Relaxed surfaces of K6SiSn2S9 (Pnma)

Miller indices refer to the conventional cell with roughly a = 12.5 Å, b = 11.8 Å, c = 13.6 Å. A slab's termination, or an adsorbate's site, needn't be the most stable one. Unless it was free, the lattice is the bulk crystal's, which may come from another functional.

A (011) slab (48 K, 72 S, 8 Si and 16 Sn atoms), relaxed in r2SCAN with the first 66 atoms held:
144
Lattice="12.5086 0 0 0 17.995 0 0 0 32.1547" pbc="T T F"
S 2.736 5.956 12.136
S 3.518 14.954 12.136
K 4.283 0.345 12.175
K 1.972 9.343 12.175
S 5.241 3.458 12.275
S 1.013 12.456 12.275
K 6.036 6.61 12.492
K 0.218 15.608 12.492
Si 3.221 3.788 12.558
Si 3.033 12.785 12.558
K 12.29 2.387 13.842
Si 9.475 5.21 13.776
K 6.472 11.385 13.842
Si 9.288 14.207 13.776
S 11.495 5.539 14.059
S 7.267 14.537 14.059
S 8.99 3.041 14.198
K 10.537 8.652 14.159
S 9.773 12.039 14.198
K 8.226 17.65 14.159
S 4.455 8.871 14.324
S 1.799 17.869 14.324
S 2.736 3.704 14.765
S 8.209 6.445 14.834
S 3.518 12.701 14.765
S 10.554 15.442 14.834
K 1.849 6.798 15.137
K 4.405 15.796 15.137
S 5.502 0.937 15.237
S 0.753 9.935 15.237
K 6.036 4.155 15.357
K 0.218 13.153 15.357
Sn 3.211 1.312 15.484
Sn 3.043 10.309 15.484
Sn 9.465 2.698 16.671
Sn 9.298 11.696 16.671
K 6.495 8.75 16.81
K 12.268 17.748 16.81
S 11.756 2.999 17.004
S 7.007 11.997 17.004
K 10.537 6.116 17.119
K 8.226 15.113 17.119
S 8.953 0.281 17.263
S 4.455 6.312 17.31
S 9.81 9.279 17.263
S 1.799 15.31 17.31
S 8.053 4.064 17.915
S 10.709 13.062 17.915
S 2.699 1.098 17.962
S 3.556 10.095 17.962
K 1.972 4.261 18.106
K 4.283 13.258 18.106
S 0.753 7.377 18.221
S 5.502 16.375 18.221
K 6.013 1.627 18.415
K 0.241 10.624 18.415
Sn 3.043 7.679 18.554
Sn 3.211 16.676 18.554
Sn 9.465 0.067 19.742
Sn 9.298 9.065 19.742
K 6.472 6.221 19.868
K 12.29 15.219 19.868
S 11.756 0.442 19.988
S 7.007 9.44 19.988
K 10.659 3.579 20.088
K 8.104 12.576 20.088
K 8.038 4.7 7.925
K 10.725 13.697 7.925
S 11.148 2.573 7.972
K 0.101 7.759 7.971
S 7.615 11.57 7.972
K 6.153 16.757 7.971
S 1.85 5.047 8.328
S 9.284 7.567 8.286
S 4.404 14.044 8.328
S 9.478 16.564 8.286
S 7.329 1.746 8.452
S 11.434 10.743 8.452
Sn 9.562 1.075 8.686
Sn 9.201 10.072 8.686
K 4.174 2.959 9.128
K 2.08 11.957 9.128
K 0.643 0.42 9.172
K 5.611 9.418 9.172
S 2.67 8.733 9.281
S 3.584 17.73 9.281
S 5.597 6.16 9.352
S 0.657 15.157 9.352
Sn 3.256 6.449 9.572
Sn 2.998 15.446 9.572
Sn 9.654 7.432 10.71
Sn 9.109 16.429 10.71
K 12.454 4.754 10.793
K 6.309 13.752 10.793
S 10.397 0.458 11.126
S 8.366 9.456 11.126
S 11.855 7.906 11.227
S 6.908 16.903 11.227
K 7.69 2.133 11.489
S 1.96 2.514 11.535
K 11.073 11.13 11.489
S 4.294 11.511 11.535
S 8.927 5.233 11.59
S 9.836 14.23 11.59
S 9.731 6.729 20.361
S 9.032 15.726 20.361
S 8.017 1.51 20.881
S 10.746 10.508 20.881
S 0.945 4.883 21.006
S 3.531 7.402 21.019
S 5.309 13.881 21.006
S 2.723 16.399 21.019
K 1.751 1.728 21.062
K 4.504 10.726 21.062
K 0.021 7.886 21.404
K 6.234 16.883 21.404
S 4.156 3.824 21.642
S 2.098 12.821 21.642
Si 2.754 5.462 21.76
Si 3.5 14.459 21.76
Si 9.314 6.433 22.689
Si 9.449 15.431 22.689
S 9.811 4.396 22.856
S 7.269 6.82 22.925
S 8.952 13.394 22.856
S 11.494 15.817 22.925
K 10.338 0.936 23.163
K 6.953 3.65 23.233
K 8.425 9.934 23.163
K 11.81 12.647 23.233
S 10.561 7.69 23.772
S 8.202 16.688 23.772
S 2.705 5.86 23.883
S 3.549 14.858 23.883
S 1.28 2.163 24.094
Sn 3.288 3.388 24.113
S 4.974 11.161 24.094
Sn 2.967 12.385 24.113
K 12.221 5.093 24.455
K 4.943 7.977 24.516
K 6.542 14.091 24.455
K 1.311 16.974 24.516
S 5.006 2.96 25.531
S 1.249 11.957 25.531

A (011) slab (48 K, 72 S, 8 Si and 16 Sn atoms), relaxed in r2SCAN:
144
Lattice="12.5086 0 0 0 17.995 0 0 0 32.1238" pbc="T T F"
S 7.281 3.989 6.976
S 11.482 12.987 6.976
K 6.023 1.232 7.793
K 0.232 10.23 7.793
Si 8.992 3.491 7.903
K 8.039 7.138 7.854
Si 9.77 12.488 7.903
K 10.724 16.136 7.854
S 9.523 1.438 8.127
S 9.24 10.436 8.127
S 1.819 7.563 8.265
S 4.435 16.561 8.265
S 10.269 4.876 8.603
S 8.494 13.874 8.603
K 4.055 5.395 9.004
K 2.199 14.392 9.004
S 3.397 2.279 9.097
S 5.631 8.547 9.11
S 2.858 11.277 9.097
S 0.623 17.544 9.11
K 0.277 2.864 9.21
K 5.978 11.861 9.21
Sn 3.328 8.978 9.37
Sn 2.926 17.975 9.37
Sn 9.27 1.258 10.692
Sn 9.493 10.255 10.692
S 7.021 1.855 10.878
K 12.489 7.609 10.864
S 11.742 10.853 10.878
K 6.273 16.607 10.864
S 9.121 7.838 11.185
S 9.642 16.835 11.185
K 8.27 4.779 11.294
K 10.493 13.776 11.294
S 1.683 4.965 11.365
S 4.571 13.962 11.365
S 10.774 2.658 11.758
S 7.989 11.656 11.758
S 2.856 8.64 11.984
S 3.399 17.638 11.984
K 4.148 2.799 12.099
S 5.481 5.845 12.112
K 2.106 11.797 12.099
S 0.773 14.842 12.112
K 0.209 0.136 12.244
K 6.045 9.134 12.244
Sn 3.217 6.27 12.536
Sn 3.037 15.267 12.536
Sn 9.519 7.689 13.722
Sn 9.244 16.687 13.722
K 12.323 4.865 13.911
K 6.44 13.863 13.911
S 11.79 8.144 13.988
S 6.973 17.141 13.988
K 8.054 2.229 14.107
K 10.709 11.226 14.107
S 9.059 5.302 14.413
S 9.704 14.299 14.413
S 1.92 2.544 14.48
S 4.334 11.542 14.48
S 10.718 0.142 14.775
S 8.045 9.139 14.775
K 4.2 0.298 15.051
S 2.803 5.93 15.052
K 2.055 9.295 15.051
S 3.452 14.928 15.052
S 5.246 3.4 15.173
S 1.008 12.398 15.173
K 6.054 6.586 15.285
K 0.2 15.583 15.285
Si 3.238 3.776 15.47
Si 3.016 12.773 15.47
Si 9.492 5.222 16.654
Si 9.271 14.219 16.654
K 12.308 2.412 16.839
K 6.454 11.409 16.839
S 11.501 5.597 16.951
S 7.262 14.595 16.951
S 9.057 3.067 17.072
K 10.454 8.7 17.072
S 9.706 12.065 17.072
K 8.309 17.697 17.072
S 4.463 8.856 17.348
S 1.791 17.853 17.348
S 8.174 6.453 17.644
S 10.589 15.451 17.644
S 2.805 3.696 17.711
S 3.45 12.693 17.711
K 1.8 6.769 18.017
K 4.454 15.766 18.017
S 5.536 0.854 18.136
S 0.719 9.851 18.136
K 6.069 4.132 18.213
K 0.185 13.13 18.213
Sn 3.265 1.308 18.402
Sn 2.989 10.306 18.402
Sn 9.471 2.728 19.588
Sn 9.292 11.725 19.588
K 6.463 8.861 19.88
K 12.3 17.859 19.88
S 11.736 3.153 20.011
K 10.402 6.198 20.025
S 7.027 12.15 20.011
K 8.361 15.196 20.025
S 9.11 0.357 20.14
S 9.653 9.355 20.14
S 4.52 6.339 20.366
S 1.735 15.337 20.366
S 7.938 4.033 20.759
K 2.015 4.219 20.83
S 10.825 13.03 20.759
K 4.239 13.216 20.83
S 2.866 1.16 20.938
S 3.388 10.157 20.938
S 0.766 7.142 21.246
S 5.488 16.14 21.246
K 6.235 1.388 21.259
K 0.019 10.386 21.259
Sn 3.015 7.74 21.431
Sn 3.239 16.737 21.431
Sn 9.582 0.02 22.754
Sn 9.181 9.017 22.754
K 6.531 6.134 22.914
K 12.232 15.131 22.914
S 11.885 0.451 23.014
S 9.651 6.718 23.027
S 6.878 9.449 23.014
S 9.112 15.716 23.027
K 10.309 3.603 23.119
K 8.454 12.6 23.119
S 4.014 4.121 23.521
S 2.24 13.119 23.521
S 8.074 1.434 23.859
S 10.689 10.432 23.859
S 3.269 7.559 23.996
S 2.986 16.557 23.996
Si 2.738 5.507 24.221
Si 3.516 14.504 24.221
K 1.785 1.859 24.27
K 12.277 7.765 24.331
K 4.47 10.857 24.27
K 6.486 16.763 24.331
S 1.027 5.008 25.148
S 5.227 14.006 25.148

A (001) slab (24 K, 36 S, 4 Si and 8 Sn atoms), relaxed in r2SCAN:
72
Lattice="11.7087 0 0 0 12.5086 0 0 0 30.0015" pbc="T T F"
K 6.856 4.28 8.146
K 10.707 4.28 8.146
K 2.927 4.275 8.158
S 0.954 1.857 8.887
S 4.9 1.857 8.887
S 8.781 1.998 9.106
S 8.781 5.24 10.345
S 0.955 5.478 10.28
S 4.899 5.478 10.28
K 2.927 12.367 10.523
K 6.893 12.361 10.559
K 10.67 12.361 10.559
Sn 0.901 3.204 10.811
Sn 4.953 3.204 10.811
Si 8.781 3.225 10.784
S 2.927 9.041 10.882
S 7.067 9.074 11.021
S 10.496 9.074 11.021
S 7.054 2.718 12.138
S 10.509 2.718 12.138
S 2.927 2.694 12.24
Sn 0.907 9.493 12.344
Sn 4.947 9.493 12.344
Si 8.781 9.53 12.409
K 2.927 6.095 12.796
K 6.887 6.109 12.79
K 10.676 6.109 12.79
S 8.781 11.549 12.927
S 0.96 11.781 12.921
S 4.895 11.781 12.921
S 8.781 8.27 14.054
S 0.969 8.113 14.236
S 4.885 8.113 14.236
K 0.967 1.95 14.737
K 4.887 1.95 14.737
K 8.781 1.864 14.749
K 2.927 10.644 15.252
K 6.821 10.559 15.264
K 10.742 10.559 15.264
S 6.824 4.396 15.766
S 10.739 4.396 15.766
S 2.927 4.238 15.947
S 6.814 0.728 17.08
S 10.749 0.728 17.08
S 2.927 0.96 17.075
K 1.033 6.4 17.212
K 4.821 6.4 17.212
K 8.781 6.414 17.205
Si 2.927 2.979 17.593
Sn 6.762 3.016 17.657
Sn 10.801 3.016 17.657
S 8.781 9.815 17.762
S 1.2 9.791 17.864
S 4.654 9.791 17.864
S 1.213 3.435 18.98
S 4.642 3.435 18.98
S 8.781 3.467 19.119
Si 2.927 9.284 19.218
Sn 6.755 9.304 19.19
Sn 10.808 9.304 19.19
K 1.038 0.147 19.442
K 4.816 0.147 19.442
K 8.781 0.141 19.479
S 6.81 7.03 19.721
S 10.753 7.03 19.721
S 2.927 7.268 19.656
S 2.927 10.511 20.896
S 6.808 10.652 21.114
S 10.755 10.652 21.114
K 8.781 8.234 21.843
K 1.001 8.229 21.856
K 4.853 8.229 21.856

A (012) slab (48 K, 72 S, 8 Si and 16 Sn atoms), relaxed in r2SCAN with the first 60 atoms held:
144
Lattice="12.5086 0 0 0 27.1127 0 0 0 29.0106" pbc="T T F"
K 12.268 25.684 11.964
Si 3.033 12.278 12.221
S 7.007 16.793 12.243
S 8.209 5.542 12.293
K 10.537 7.848 12.379
S 3.518 14.465 12.534
S 4.455 8.001 12.606
S 8.953 26.035 12.566
K 1.849 5.776 12.695
Sn 9.465 1.4 12.799
S 5.502 23.924 12.848
K 6.472 10.534 12.975
K 0.218 14.966 13.085
S 11.756 1.575 13.212
Sn 3.211 24.1 13.261
K 8.104 19.724 13.365
S 9.773 11.035 13.526
S 10.709 17.499 13.454
S 2.699 26.577 13.494
K 4.283 17.652 13.681
S 0.753 8.707 13.817
Si 9.288 13.222 13.839
S 1.955 19.958 13.767
K 12.29 22.292 14.024
K 6.013 26.928 14.096
Sn 3.043 8.98 14.173
S 7.267 13.441 14.214
K 10.537 4.482 14.343
S 3.518 11.474 14.279
S 8.053 2.283 14.422
S 4.455 4.605 14.588
K 1.972 2.405 14.667
S 8.99 22.525 14.731
S 5.241 20.559 14.797
Sn 9.465 25.02 14.837
K 6.495 7.072 14.915
K 0.218 11.707 14.986
S 10.554 14.042 15.244
Si 3.221 20.778 15.172
S 11.756 25.293 15.193
K 8.226 16.348 15.329
S 9.81 7.423 15.516
S 2.736 22.965 15.485
K 4.405 14.276 15.645
S 1.799 16.501 15.557
Sn 9.298 9.9 15.75
S 0.753 5.312 15.798
K 12.29 19.034 15.926
K 6.036 23.466 16.035
Sn 3.043 5.487 16.211
S 7.007 10.075 16.163
K 10.659 1.111 16.316
S 3.556 7.964 16.445
S 8.053 25.999 16.404
S 8.99 19.535 16.476
K 1.972 26.152 16.632
S 4.3 1.345 16.718
S 5.502 17.207 16.768
Si 9.475 21.722 16.789
K 0.241 8.315 17.046
K 0.655 5.782 7.599
K 4.45 1.248 7.838
S 2.079 3.162 7.921
S 11.813 8.492 8.212
S 8.67 5.331 8.679
S 4.539 14.93 8.715
K 2.204 12.887 8.812
S 5.324 3.862 9.059
Sn 10.022 7.337 9.17
K 6.168 17.523 9.21
Si 3.291 4.084 9.353
S 9.77 17.381 9.611
S 1.699 26.71 9.623
S 2.745 6.06 9.803
K 3.99 24.566 9.804
S 0.736 15.516 9.937
K 12.443 2.336 10.042
S 7.157 20.499 9.98
K 5.997 6.757 10.068
Sn 9.308 19.674 10.109
S 8.602 8.885 10.216
K 10.793 11.179 10.272
Sn 3.03 15.833 10.287
S 9.122 2.517 10.545
K 2.105 9.031 10.609
S 5.418 0.136 10.734
Si 9.247 4.698 10.712
S 11.274 5.487 10.662
S 3.534 18.101 10.745
S 4.291 11.437 10.808
S 10.894 21.1 10.923
K 6.307 13.878 11.122
K 0.424 18.493 11.145
Sn 3.158 0.559 11.189
S 2.754 2.965 11.445
K 8.21 23.198 11.457
S 1.813 23.184 11.625
K 4.205 20.918 11.742
S 1.016 12.004 11.804
S 9.747 13.946 11.767
Sn 9.302 16.402 11.936
K 6.006 3.183 12.005
K 6.502 3.704 17.005
Sn 3.206 17.598 17.075
S 2.761 20.054 17.244
S 11.493 21.996 17.207
K 8.304 13.082 17.269
S 10.695 10.816 17.385
S 9.754 3.922 17.566
K 4.298 10.802 17.553
Sn 9.351 6.328 17.821
K 12.085 15.507 17.866
K 6.202 20.121 17.888
S 1.615 12.9 18.087
S 8.218 22.562 18.203
S 1.234 1.4 18.348
Si 3.262 2.189 18.299
S 7.09 6.751 18.276
S 8.975 15.898 18.266
K 10.403 24.969 18.401
S 3.387 4.37 18.466
Sn 9.478 18.167 18.723
K 1.716 22.821 18.738
S 3.907 25.115 18.795
K 6.512 0.13 18.943
Sn 3.201 14.326 18.902
K 0.065 4.551 18.968
S 5.352 13.5 19.03
S 11.772 18.484 19.074
S 9.764 0.827 19.208
K 8.519 9.434 19.206
S 10.809 7.29 19.388
S 2.738 16.619 19.399
Si 9.218 2.803 19.658
K 6.34 16.477 19.801
Sn 2.487 26.663 19.841
S 7.184 3.026 19.951
K 10.305 21.113 20.199
S 3.839 1.556 20.332
S 7.97 19.07 20.295
S 0.696 25.508 20.799
S 10.429 3.725 21.089
K 8.058 5.64 21.172
K 11.853 1.105 21.412

A (010) slab (24 K, 36 S, 4 Si and 8 Sn atoms), relaxed in r2SCAN with the first 24 atoms held:
72
Lattice="12.5086 0 0 0 13.6649 0 0 0 25.5374" pbc="T T F"
Sn 3.211 2.504 11.613
Sn 9.465 4.329 11.613
K 8.226 0.383 11.685
S 1.799 0.657 11.668
S 5.502 2.058 11.669
S 11.756 4.774 11.669
S 8.053 6.175 11.668
K 1.972 6.449 11.685
K 6.472 9.084 11.748
K 0.218 11.413 11.748
S 9.773 9.812 11.903
S 3.518 10.685 11.903
K 12.268 2.182 13.634
S 8.953 2.879 13.634
S 2.699 3.954 13.634
K 6.013 4.65 13.634
K 10.659 7.221 13.634
S 4.3 7.686 13.634
S 1.013 8.878 13.634
Si 3.033 9.312 13.634
Si 9.288 11.185 13.634
S 7.267 11.619 13.634
S 10.554 12.811 13.634
K 4.405 13.277 13.634
S 1.587 3.223 6.546
S 7.841 3.61 6.546
K 7.844 0.497 7.706
K 1.59 6.336 7.706
K 6.229 9.572 7.66
K 12.483 10.925 7.66
S 4.723 1.836 7.764
S 10.977 4.996 7.764
Si 3.025 2.866 7.869
Si 9.28 3.967 7.869
S 9.512 9.541 7.94
S 3.258 10.956 7.94
K 12.234 2.302 9.438
K 5.979 4.53 9.438
S 4.48 7.536 9.477
S 10.734 12.962 9.477
S 8.881 2.863 9.672
S 2.627 3.969 9.672
S 0.76 8.668 9.726
Sn 3.022 9.398 9.687
Sn 9.277 11.099 9.687
S 7.015 11.829 9.726
K 10.489 7.357 9.839
K 4.234 13.14 9.839
S 9.735 9.822 15.357
S 3.481 10.675 15.357
K 8.283 0.607 15.591
K 2.029 6.226 15.591
K 6.429 8.911 15.641
K 0.175 11.586 15.641
S 5.461 1.882 15.68
S 11.715 4.95 15.68
S 1.777 0.654 15.802
Sn 3.184 2.557 15.754
Sn 9.438 4.276 15.754
S 8.031 6.179 15.802
Sn 2.788 9.189 17.21
Sn 9.042 11.309 17.21
K 10.695 7.35 17.458
K 4.441 13.147 17.458
S 9.086 2.833 17.562
S 2.831 4 17.562
K 12.357 2.515 17.713
K 6.103 4.317 17.713
S 4.347 7.673 17.799
S 10.601 12.824 17.799
S 0.672 9.512 17.979
S 6.926 10.985 17.979
